Relaxed structures: In0.5Ga0.5P/In0.6875Al0.1875Ga0.125As0.4375P0.5625 on GaAs(001)

Each layer is strained to the substrate's lattice, and an alloy is one quasirandom cell.

Bulk In0.6875Al0.1875Ga0.125As0.4375P0.5625, strained in its (001) plane (3 Al, 7 As, 2 Ga, 11 In and 9 P atoms), relaxed in r2SCAN+rVV10:
32
Lattice="7.9917 0 0 0 7.9917 0 0 0 12.0396" pbc="T T T"
Al 4.006 4.036 0.715
In 7.988 4.067 0.758
In 0.047 7.904 0.806
In 3.967 7.95 0.753
P 5.873 4.045 2.15
P 5.978 7.961 2.245
As 2.124 4.121 2.275
P 2.034 7.863 2.363
In 2.052 1.971 3.735
In 5.913 2.027 3.687
Al 2.05 6.024 3.827
In 5.934 5.979 3.782
P 0.086 6.001 5.127
As 7.971 1.992 5.235
P 3.907 6.004 5.332
As 3.988 1.987 5.456
In 0.046 4.071 6.735
Al 3.964 4.082 6.733
Ga 4.003 7.902 6.782
In 7.977 7.916 6.781
As 5.899 4.027 8.172
P 5.88 7.949 8.196
As 2.106 4.119 8.296
As 2.102 7.881 8.316
In 5.896 1.964 9.738
In 2.081 2.017 9.795
In 5.958 6.016 9.806
Ga 2.051 5.985 9.853
P 0.095 6.006 11.176
As 7.976 1.972 11.285
P 3.918 5.906 11.303
P 4 2.086 11.422

A superlattice of the two layers (5 Al, 10 As, 14 Ga, 29 In and 38 P atoms), relaxed in r2SCAN:
96
Lattice="7.9917 0 0 0 7.9917 0 0 0 35.0556" pbc="T T T"
Ga 3.993 4.072 0.649
Ga 7.988 4.084 0.642
Ga 4.001 7.912 0.675
In 7.971 7.921 0.661
P 1.994 4.022 1.931
P 5.989 4.122 1.978
P 2.1 7.985 2.041
P 5.878 7.871 2.105
In 2.038 2.044 3.496
In 5.957 2.04 3.455
In 2.028 5.964 3.531
Ga 5.95 5.953 3.482
P 7.982 1.994 4.949
P 7.865 5.99 4.852
P 4.113 5.887 4.972
P 4.01 2.113 5.069
Ga 4.041 4.033 6.435
In 7.952 4.025 6.43
In 4.036 7.965 6.43
In 7.942 7.955 6.432
P 2.107 4.101 7.79
P 5.888 3.996 7.912
P 1.995 7.881 7.905
P 5.988 0.006 8.027
Ga 2.037 5.953 9.25
In 2.033 2.029 9.26
Ga 5.954 2.034 9.279
Ga 5.963 5.963 9.264
P 0.002 5.887 10.515
P 7.884 2.105 10.621
P 4.003 5.986 10.627
P 4.102 1.993 10.734
Ga 4.034 4.022 11.99
Ga 7.952 4.03 11.97
Ga 4.039 7.952 11.998
In 7.959 7.958 11.983
P 1.993 3.994 13.215
P 2.108 0.003 13.331
P 5.997 4.092 13.355
P 5.892 7.885 13.457
In 2.035 2.039 14.808
In 5.967 2.021 14.845
In 2.024 5.953 14.796
Ga 5.963 5.957 14.818
P 7.895 5.99 16.175
P 0.023 1.982 16.311
P 4.092 5.87 16.265
P 3.982 2.102 16.41
In 4.001 7.935 17.738
Al 4.04 4.034 17.751
In 7.966 4.031 17.769
In 0.005 7.935 17.79
P 5.882 4.015 19.197
As 2.121 4.139 19.258
P 2.028 7.848 19.313
P 5.973 7.984 19.274
In 2.058 1.963 20.692
In 5.907 2.022 20.74
Al 2.045 6.034 20.813
In 5.943 5.982 20.782
P 0.092 6.006 22.127
As 0.006 1.99 22.232
P 3.904 6.006 22.318
As 3.958 1.984 22.461
In 0.056 4.07 23.73
Al 3.96 4.086 23.723
Ga 3.999 7.896 23.777
In 7.984 7.919 23.779
As 5.898 4.029 25.159
P 5.879 7.952 25.182
As 2.114 4.124 25.294
As 2.105 7.88 25.31
In 5.887 1.963 26.727
In 2.086 2.017 26.785
Ga 2.054 5.991 26.845
In 5.952 6.022 26.795
P 0.096 6.012 28.153
As 7.975 1.967 28.262
P 3.913 5.922 28.302
P 3.997 2.075 28.422
Al 4.004 4.038 29.729
In 0.003 4.069 29.759
In 0.055 7.903 29.825
In 3.956 7.952 29.824
P 5.88 4.062 31.138
As 2.12 4.116 31.282
P 6.001 7.953 31.279
P 2.004 7.873 31.436
In 5.952 2.052 32.662
In 2.024 2.003 32.796
In 5.95 5.963 32.807
Al 2.029 5.992 32.853
P 0.08 5.895 34.197
As 7.937 2.106 34.308
P 3.906 5.999 34.315
As 4.04 1.99 34.412
